Relaxed structures: P4/mmm NbIr(100) on Pm-3m MgPd(110)

4 cells of NbIr(100) on 3 of MgPd(110), with [010] along [1-11]; the film is strained by −0.2% and −4.6% in the plane and +2.2% along its normal. The learned potential PET-MAD placed the film on the substrate, for up to three pairs of terminations. DFT then relaxed up to 6 Å on each side of the interface, with the rest of the substrate held and the rest of the film rigid, and the same atoms of each slab alone.

The interface (20 Ir, 18 Mg, 20 Nb and 18 Pd atoms), relaxed in r2SCAN+rVV10:
76
Lattice="3.1422 4.4437 0 -6.2844 4.4437 0 0 0 40.32" pbc="T T F"
Mg -3.143 2.223 7.035
Mg 0 2.223 7.035
Mg -3.143 6.667 7.035
Pd -4.713 4.445 7.264
Pd -1.571 4.445 7.264
Pd 1.571 4.445 7.264
Pd -1.571 2.221 9.326
Pd -4.713 6.665 9.326
Pd -1.571 6.665 9.326
Mg -3.142 4.442 9.361
Mg 0 4.442 9.361
Mg -3.142 8.886 9.361
Mg -3.142 2.222 11.545
Mg 0 2.222 11.545
Pd -4.713 4.444 11.545
Pd -1.571 4.444 11.545
Pd 1.571 4.444 11.545
Mg -3.142 6.666 11.545
Pd -4.713 6.663 13.741
Pd -1.555 2.229 13.762
Mg -3.146 4.437 13.762
Mg 0.012 4.45 13.763
Pd -1.578 6.658 13.761
Mg -3.142 8.886 13.76
Mg -3.132 2.222 15.96
Mg 0.079 2.239 15.981
Pd -4.747 4.4 15.967
Pd -1.562 4.445 15.956
Pd 1.613 4.484 15.975
Mg -3.214 6.646 15.971
Pd -1.384 2.349 18.078
Pd -1.739 6.549 18.059
Mg -3.201 4.249 18.18
Mg 0.074 4.651 18.203
Pd -4.698 6.665 18.345
Mg -6.27 4.444 18.371
Ir -0.011 3.223 20.398
Ir -4.641 3.314 20.382
Ir -3.058 5.644 20.39
Ir 1.567 5.552 20.391
Nb 2.363 3.349 21.622
Nb -2.365 3.368 21.638
Nb -5.428 5.513 21.618
Nb -0.707 5.502 21.651
Ir -1.524 1.095 23.221
Ir -4.684 3.324 23.22
Ir 0.036 3.318 23.216
Ir -3.105 5.545 23.214
Nb -2.32 3.321 24.644
Nb -5.457 5.539 24.644
Nb -0.748 5.542 24.65
Nb -3.896 7.768 24.645
Ir -1.534 1.099 26.102
Ir -4.676 3.321 26.102
Ir 0.037 3.321 26.102
Ir -3.105 5.542 26.102
Nb -2.319 3.319 27.56
Nb -5.461 5.541 27.56
Nb -0.748 5.541 27.56
Nb -3.89 7.763 27.56
Ir -1.534 1.096 29.01
Ir -4.676 3.318 29.01
Ir 0.037 3.318 29.01
Ir -3.105 5.54 29.01
Nb -2.318 3.316 30.473
Nb -5.461 5.538 30.473
Nb -0.747 5.538 30.473
Nb -3.889 7.76 30.473
Ir -1.533 1.093 32.003
Ir -4.675 3.315 32.003
Ir 0.038 3.315 32.003
Ir -3.104 5.537 32.003
Nb -2.316 3.318 33.319
Nb -5.458 5.54 33.319
Nb -0.744 5.54 33.319
Nb -3.887 7.762 33.319

The strained slab of P4/mmm NbIr(100) alone (20 Ir and 20 Nb atoms), relaxed in r2SCAN+rVV10:
40
Lattice="3.1422 4.4437 0 -6.2844 4.4437 0 0 0 25.92" pbc="T T F"
Ir -1.525 1.091 6.559
Ir -4.667 3.313 6.559
Ir 0.046 3.313 6.559
Ir -3.096 5.535 6.559
Nb -2.31 3.314 7.756
Nb -5.452 5.536 7.756
Nb -0.739 5.536 7.756
Nb -3.881 7.758 7.756
Ir -1.525 1.092 9.312
Ir -4.667 3.313 9.312
Ir 0.046 3.314 9.312
Ir -3.096 5.535 9.312
Nb -2.311 3.313 10.746
Nb -5.453 5.535 10.746
Nb -0.739 5.535 10.746
Nb -3.882 7.757 10.746
Ir -1.525 1.091 12.183
Ir -4.667 3.313 12.183
Ir 0.046 3.313 12.183
Ir -3.096 5.535 12.183
Nb -2.31 3.312 13.641
Nb -5.452 5.534 13.641
Nb -0.739 5.534 13.641
Nb -3.881 7.756 13.641
Ir -1.525 1.089 15.092
Ir -4.668 3.311 15.092
Ir 0.046 3.311 15.092
Ir -3.096 5.533 15.092
Nb -2.309 3.309 16.555
Nb -5.452 5.531 16.555
Nb -0.738 5.531 16.555
Nb -3.881 7.753 16.555
Ir -1.524 1.085 18.084
Ir -4.666 3.307 18.084
Ir 0.047 3.307 18.084
Ir -3.095 5.529 18.084
Nb -2.307 3.311 19.4
Nb -5.449 5.533 19.4
Nb -0.735 5.533 19.4
Nb -3.878 7.755 19.4

The interface (20 Ir, 18 Mg, 20 Nb and 18 Pd atoms), relaxed in r2SCAN+rVV10:
76
Lattice="3.1422 4.4437 0 -6.2844 4.4437 0 0 0 40.32" pbc="T T F"
Mg -3.143 2.223 6.896
Mg 0 2.223 6.896
Mg -3.143 6.667 6.896
Pd -4.713 4.445 7.125
Pd -1.571 4.445 7.125
Pd 1.571 4.445 7.125
Pd -1.571 2.221 9.186
Mg -3.142 4.442 9.222
Mg 0 4.442 9.222
Pd -4.713 6.665 9.186
Pd -1.571 6.665 9.186
Mg -3.142 8.886 9.222
Mg -3.142 2.222 11.405
Mg 0 2.222 11.405
Pd -4.713 4.444 11.405
Pd -1.571 4.444 11.405
Pd 1.571 4.444 11.405
Mg -3.142 6.666 11.405
Pd -1.611 2.205 13.618
Mg -3.14 4.449 13.62
Mg -0.032 4.441 13.606
Mg -6.254 4.454 13.607
Pd -4.675 6.689 13.618
Pd -1.569 6.671 13.666
Pd 1.566 4.451 15.739
Mg -0.004 2.23 15.765
Pd -1.592 4.435 15.816
Pd -4.687 4.475 15.811
Mg -3.182 2.265 15.95
Mg -3.097 6.645 15.945
Mg 3.067 4.353 17.907
Mg 0.078 4.568 17.922
Pd 1.448 2.125 18.044
Pd -1.443 2.353 18.057
Mg -3.147 4.459 18.295
Pd -1.586 6.688 18.918
Nb -2.337 2.062 20.482
Nb -3.981 6.886 20.476
Nb -0.888 4.324 20.607
Nb -5.437 4.63 20.6
Ir -1.591 6.699 21.841
Ir -3.162 4.476 21.869
Ir -0.017 2.254 22.038
Ir 1.554 4.474 22
Nb -2.387 2.3 23.404
Nb -5.519 4.439 23.433
Nb -0.802 4.515 23.433
Nb -3.932 6.653 23.405
Ir -0.018 2.256 24.873
Ir -3.16 4.477 24.874
Ir 1.554 4.477 24.869
Ir -1.589 6.699 24.864
Nb -2.374 2.256 26.287
Nb -5.517 4.478 26.287
Nb -0.803 4.478 26.287
Nb -3.946 6.699 26.287
Ir -0.018 2.257 27.745
Ir -3.16 4.479 27.745
Ir 1.553 4.479 27.745
Ir -1.589 6.701 27.745
Nb -2.376 2.254 29.2
Nb -5.518 4.476 29.2
Nb -0.805 4.476 29.2
Nb -3.947 6.697 29.2
Ir -0.018 2.255 30.659
Ir -3.16 4.477 30.659
Ir 1.553 4.477 30.659
Ir -1.589 6.699 30.659
Nb -2.376 2.256 32.194
Nb -5.518 4.478 32.194
Nb -0.804 4.478 32.194
Nb -3.947 6.7 32.194
Ir -0.019 2.257 33.409
Ir -3.161 4.479 33.409
Ir 1.552 4.479 33.409
Ir -1.59 6.701 33.409

The strained slab of P4/mmm NbIr(100) alone (20 Ir and 20 Nb atoms), relaxed in r2SCAN+rVV10:
40
Lattice="3.1422 4.4437 0 -6.2844 4.4437 0 0 0 25.92" pbc="T T F"
Nb -2.374 2.272 6.628
Nb -5.517 4.495 6.629
Nb -0.797 4.489 6.629
Nb -3.938 6.71 6.629
Ir -0.017 2.265 7.93
Ir -3.16 4.487 7.93
Ir 1.553 4.487 7.929
Ir -1.588 6.709 7.93
Nb -2.375 2.263 9.42
Nb -5.518 4.485 9.42
Nb -0.805 4.485 9.42
Nb -3.947 6.707 9.42
Ir -0.019 2.263 10.87
Ir -3.161 4.485 10.87
Ir 1.552 4.485 10.87
Ir -1.59 6.707 10.87
Nb -2.375 2.264 12.28
Nb -5.517 4.486 12.28
Nb -0.804 4.486 12.28
Nb -3.946 6.707 12.28
Ir -0.019 2.265 13.739
Ir -3.161 4.487 13.739
Ir 1.552 4.487 13.739
Ir -1.59 6.709 13.739
Nb -2.377 2.262 15.193
Nb -5.519 4.484 15.193
Nb -0.806 4.484 15.193
Nb -3.948 6.705 15.193
Ir -0.018 2.263 16.652
Ir -3.16 4.485 16.652
Ir 1.553 4.485 16.652
Ir -1.589 6.707 16.652
Nb -2.376 2.264 18.187
Nb -5.518 4.486 18.187
Nb -0.805 4.486 18.187
Nb -3.947 6.708 18.187
Ir -0.02 2.265 19.402
Ir -3.162 4.487 19.402
Ir 1.552 4.487 19.402
Ir -1.591 6.709 19.402
